Relaxed structures: Fm-3m SrS(100) on I4/mmm K2UO4(001)

1 cell of SrS(100) on 1 of K2UO4(001), with [01-1] along [010]; the film is strained by +1.2% and +1.2% in the plane and −0.2% along its normal. The learned potential PET-MAD placed the film on the substrate, for up to three pairs of terminations. DFT then relaxed up to 6 Å on each side of the interface, with the rest of the substrate held and the rest of the film rigid, and the same atoms of each slab alone.

The interface (6 K, 12 O, 6 S, 6 Sr and 3 U atoms), relaxed in r2SCAN+rVV10:
33
Lattice="4.3129 0 0 0 4.3129 0 0 0 48" pbc="T T F"
K 2.154 2.157 6.648
O 4.308 0.007 6.698
O 2.152 0.001 8.602
U 4.309 0.004 8.616
O 4.304 2.16 8.609
O 4.309 0.005 10.545
K 2.156 2.163 10.612
K 0 0 13.163
O 2.156 2.156 13.223
O 2.156 0 15.159
O 0 2.156 15.159
U 2.156 2.156 15.159
O 2.156 2.156 17.095
K 0 0 17.154
K 2.152 2.15 19.729
O 4.308 4.306 19.792
O 4.308 2.15 21.696
O 2.152 4.306 21.696
U 4.308 4.306 21.722
K 2.151 2.15 23.561
O 4.308 4.306 23.661
Sr 4.307 4.306 26.411
S 2.15 2.149 26.493
Sr 2.15 2.15 29.446
S 4.307 4.306 29.421
S 2.15 2.15 32.431
Sr 4.307 4.306 32.431
Sr 2.15 2.15 35.438
S 4.307 4.306 35.438
S 2.153 2.154 38.434
Sr 4.312 4.311 38.448
Sr 2.154 2.152 41.375
S 4.31 4.309 41.421

The strained slab of Fm-3m SrS(100) alone (6 S and 6 Sr atoms), relaxed in r2SCAN+rVV10:
12
Lattice="4.3129 0 0 0 4.3129 0 0 0 28" pbc="T T F"
S 2.148 2.147 6.51
Sr 4.305 4.302 6.558
Sr 2.143 2.147 9.487
S 4.299 4.306 9.504
S 2.144 2.147 12.5
Sr 4.301 4.303 12.5
Sr 2.144 2.147 15.507
S 4.301 4.303 15.507
S 2.147 2.15 18.503
Sr 4.306 4.307 18.517
Sr 2.147 2.149 21.444
S 4.304 4.306 21.49
